Relaxed structures: P212121 KAs(001) on P-3m1 MgBr2(0001)

3 cells of KAs(001) on 10 of MgBr2(0001), with [010] along [1-100]; the film is strained by −0.2% and −0.4% in the plane and +0.5% along its normal. The learned potential PET-MAD placed the film on the substrate, for up to three pairs of terminations. DFT then relaxed up to 6 Å on each side of the interface, with the rest of the substrate held and the rest of the film rigid, and the same atoms of each slab alone.

The interface (48 As, 60 Br, 48 K and 30 Mg atoms), relaxed in r2SCAN+rVV10:
186
Lattice="0 6.6227 0 -19.1181 0 0 0 0 53.76" pbc="T T F"
Br -17.204 1.105 6.777
Br -13.381 1.105 6.777
Br -9.557 1.105 6.777
Br -5.733 1.105 6.777
Br -1.91 1.105 6.777
Br -19.116 4.416 6.777
Br -15.292 4.416 6.777
Br -11.469 4.416 6.777
Br -7.645 4.416 6.777
Br -3.821 4.416 6.777
Mg -15.294 0.002 8.28
Mg -11.471 0.002 8.28
Mg -7.647 0.002 8.28
Mg -3.823 0.002 8.28
Mg 0 0.002 8.28
Mg -17.206 3.314 8.28
Mg -13.383 3.314 8.28
Mg -9.559 3.314 8.28
Mg -5.735 3.314 8.28
Mg -1.912 3.314 8.28
Br -19.116 2.209 9.774
Br -15.292 2.209 9.774
Br -11.468 2.209 9.774
Br -7.645 2.209 9.774
Br -3.821 2.209 9.774
Br -17.204 5.52 9.774
Br -13.38 5.52 9.774
Br -9.557 5.52 9.774
Br -5.733 5.52 9.774
Br -1.909 5.52 9.774
Br -17.206 1.104 13.034
Br -13.383 1.104 13.034
Br -9.559 1.104 13.034
Br -5.735 1.104 13.034
Br -1.912 1.104 13.034
Br -15.294 4.415 13.034
Br -11.471 4.415 13.034
Br -7.647 4.415 13.034
Br -3.824 4.415 13.034
Br 0 4.415 13.034
Mg -15.294 0 14.532
Mg -11.471 0 14.532
Mg -7.647 0 14.532
Mg -3.824 0 14.532
Mg 0 0 14.532
Mg -17.206 3.311 14.532
Mg -13.383 3.311 14.532
Mg -9.559 3.311 14.532
Mg -5.735 3.311 14.532
Mg -1.912 3.311 14.532
Br -15.294 2.208 16.029
Br -11.471 2.208 16.029
Br -7.647 2.208 16.029
Br -3.824 2.208 16.029
Br 0 2.208 16.029
Br -17.206 5.519 16.029
Br -13.383 5.519 16.029
Br -9.559 5.519 16.029
Br -5.735 5.519 16.029
Br -1.912 5.519 16.029
Br -17.183 1.132 19.201
Br -13.381 1.145 19.229
Br -9.558 1.127 19.196
Br -1.919 1.126 19.197
Br -5.73 1.16 19.221
Br -15.278 4.427 19.233
Br -7.637 4.447 19.222
Br -3.823 4.448 19.227
Br -19.111 4.453 19.213
Br -11.484 4.463 19.235
Mg -15.285 0.01 20.704
Mg -7.627 0.044 20.693
Mg -3.835 0.036 20.708
Mg -19.101 0.06 20.687
Mg -11.484 0.065 20.722
Mg -17.213 3.333 20.713
Mg -9.568 3.325 20.682
Mg -1.896 3.322 20.694
Mg -13.364 3.344 20.768
Mg -5.731 3.367 20.753
Br -19.116 2.229 22.205
Br -15.294 2.219 22.225
Br -11.448 2.248 22.237
Br -7.656 2.243 22.22
Br -3.812 2.242 22.222
Br -17.206 5.552 22.207
Br -9.554 5.579 22.184
Br -5.73 5.574 22.235
Br -1.893 5.568 22.196
Br -13.391 5.565 22.254
K -15.632 4.174 24.947
K -9.193 3.908 24.957
K -2.915 4.088 24.993
As -5.975 3.637 25.95
As -18.752 3.738 25.919
As -12.343 3.684 25.91
K -13.861 0.844 26.233
K -1.074 0.821 26.245
K -7.451 0.751 26.275
As -17.13 1.987 26.715
As -10.785 1.902 26.76
As -4.366 1.897 26.774
As -13.938 4.455 27.644
As -7.59 4.38 27.674
As -1.217 4.443 27.678
K -4.436 5.544 28.229
K -17.178 5.615 28.199
K -10.788 5.554 28.19
As -9.142 2.623 28.507
As -15.508 2.708 28.476
As -2.742 2.655 28.517
K -18.65 2.508 29.653
K -12.304 2.499 29.653
K -5.903 2.486 29.669
K -14.468 5.935 30.524
K -8.096 5.935 30.524
K -1.723 5.935 30.524
As -17.674 6.091 31.694
As -11.301 6.091 31.694
As -4.928 6.091 31.694
K -15.972 2.334 32.04
K -9.599 2.334 32.04
K -3.227 2.334 32.04
As -12.82 1.194 32.63
As -6.448 1.194 32.63
As -0.075 1.194 32.63
As -15.995 5.345 33.39
As -9.623 5.345 33.39
As -3.25 5.345 33.39
K -12.786 4.211 33.975
K -6.413 4.211 33.975
K -0.041 4.211 33.975
As -14.496 0.454 34.33
As -8.123 0.454 34.33
As -1.751 0.454 34.33
K -17.662 0.607 35.497
K -11.289 0.607 35.497
K -4.916 0.607 35.497
K -15.504 3.924 36.326
K -9.131 3.924 36.326
K -2.759 3.924 36.326
As -18.674 3.757 37.492
As -12.301 3.757 37.492
As -5.928 3.757 37.492
K -14.005 0.903 37.845
K -7.633 0.903 37.845
K -1.26 0.903 37.845
As -17.161 2.036 38.429
As -10.788 2.036 38.429
As -4.416 2.036 38.429
As -13.965 4.516 39.192
As -7.593 4.516 39.192
As -1.22 4.516 39.192
K -17.185 5.648 39.781
K -10.812 5.648 39.781
K -4.44 5.648 39.781
As -15.482 2.792 40.128
As -9.11 2.792 40.128
As -2.737 2.792 40.128
K -18.686 2.623 41.297
K -12.314 2.623 41.297
K -5.941 2.623 41.297
K -14.499 5.876 42.155
K -8.126 5.876 42.155
K -1.753 5.876 42.155
As -17.663 6.054 43.31
As -11.29 6.054 43.31
As -4.917 6.054 43.31
K -15.996 2.317 43.666
K -9.623 2.317 43.666
K -3.251 2.317 43.666
As -12.837 1.171 44.183
As -6.464 1.171 44.183
As -0.091 1.171 44.183
As -16.058 5.319 45.071
As -9.685 5.319 45.071
As -3.312 5.319 45.071
K -12.974 4.189 45.52
K -6.601 4.189 45.52
K -0.229 4.189 45.52
As -14.449 0.435 45.911
As -8.076 0.435 45.911
As -1.703 0.435 45.911
K -17.569 0.756 46.996
K -11.197 0.756 46.996
K -4.824 0.756 46.996

The strained slab of P212121 KAs(001) alone (48 As and 48 K atoms), relaxed in r2SCAN+rVV10:
96
Lattice="0 6.6227 0 -19.1181 0 0 0 0 35.84" pbc="T T F"
K -15.615 4.149 6.868
K -9.238 4.135 6.866
K -2.87 4.147 6.87
As -18.725 3.8 7.907
As -12.351 3.801 7.907
As -5.979 3.793 7.908
K -13.824 0.935 8.317
K -7.454 0.931 8.322
K -1.076 0.931 8.316
As -17.122 2.06 8.751
As -10.752 2.06 8.755
As -4.375 2.053 8.751
As -13.965 4.545 9.632
As -7.591 4.54 9.633
As -1.22 4.542 9.634
K -17.174 5.69 10.184
K -10.8 5.691 10.181
K -4.428 5.681 10.182
As -15.507 2.798 10.506
As -9.136 2.797 10.509
As -2.76 2.792 10.508
K -18.667 2.625 11.676
K -12.298 2.63 11.68
K -5.922 2.62 11.675
K -14.472 5.984 12.528
K -8.099 5.984 12.528
K -1.726 5.984 12.528
As -17.677 6.14 13.698
As -11.304 6.14 13.698
As -4.932 6.14 13.698
K -15.976 2.383 14.045
K -9.603 2.383 14.045
K -3.23 2.383 14.045
As -12.824 1.243 14.634
As -6.451 1.243 14.634
As -0.078 1.243 14.634
As -15.999 5.394 15.395
As -9.626 5.394 15.395
As -3.253 5.394 15.395
K -12.789 4.26 15.979
K -6.417 4.26 15.979
K -0.044 4.26 15.979
As -14.499 0.503 16.335
As -8.127 0.503 16.335
As -1.754 0.503 16.335
K -17.665 0.656 17.501
K -11.292 0.656 17.501
K -4.92 0.656 17.501
K -15.507 3.973 18.33
K -9.135 3.973 18.33
K -2.762 3.973 18.33
As -18.677 3.806 19.496
As -12.304 3.806 19.496
As -5.932 3.806 19.496
K -14.009 0.952 19.849
K -7.636 0.952 19.849
K -1.263 0.952 19.849
As -17.165 2.085 20.434
As -10.792 2.085 20.434
As -4.419 2.085 20.434
As -13.969 4.565 21.197
As -7.596 4.565 21.197
As -1.223 4.565 21.197
K -17.189 5.697 21.785
K -10.816 5.697 21.785
K -4.443 5.697 21.785
As -15.486 2.841 22.133
As -9.113 2.841 22.133
As -2.74 2.841 22.133
K -18.69 2.672 23.302
K -12.317 2.672 23.302
K -5.944 2.672 23.302
K -14.502 5.926 24.16
K -8.13 5.926 24.16
K -1.757 5.926 24.16
As -17.666 6.104 25.314
As -11.293 6.104 25.314
As -4.921 6.104 25.314
K -16 2.366 25.671
K -9.627 2.366 25.671
K -3.254 2.366 25.671
As -12.84 1.22 26.187
As -6.468 1.22 26.187
As -0.095 1.22 26.187
As -16.061 5.368 27.075
As -9.689 5.368 27.075
As -3.316 5.368 27.075
K -12.977 4.238 27.525
K -6.605 4.238 27.525
K -0.232 4.238 27.525
As -14.452 0.484 27.915
As -8.079 0.484 27.915
As -1.707 0.484 27.915
K -17.573 0.805 29
K -11.2 0.805 29
K -4.827 0.805 29
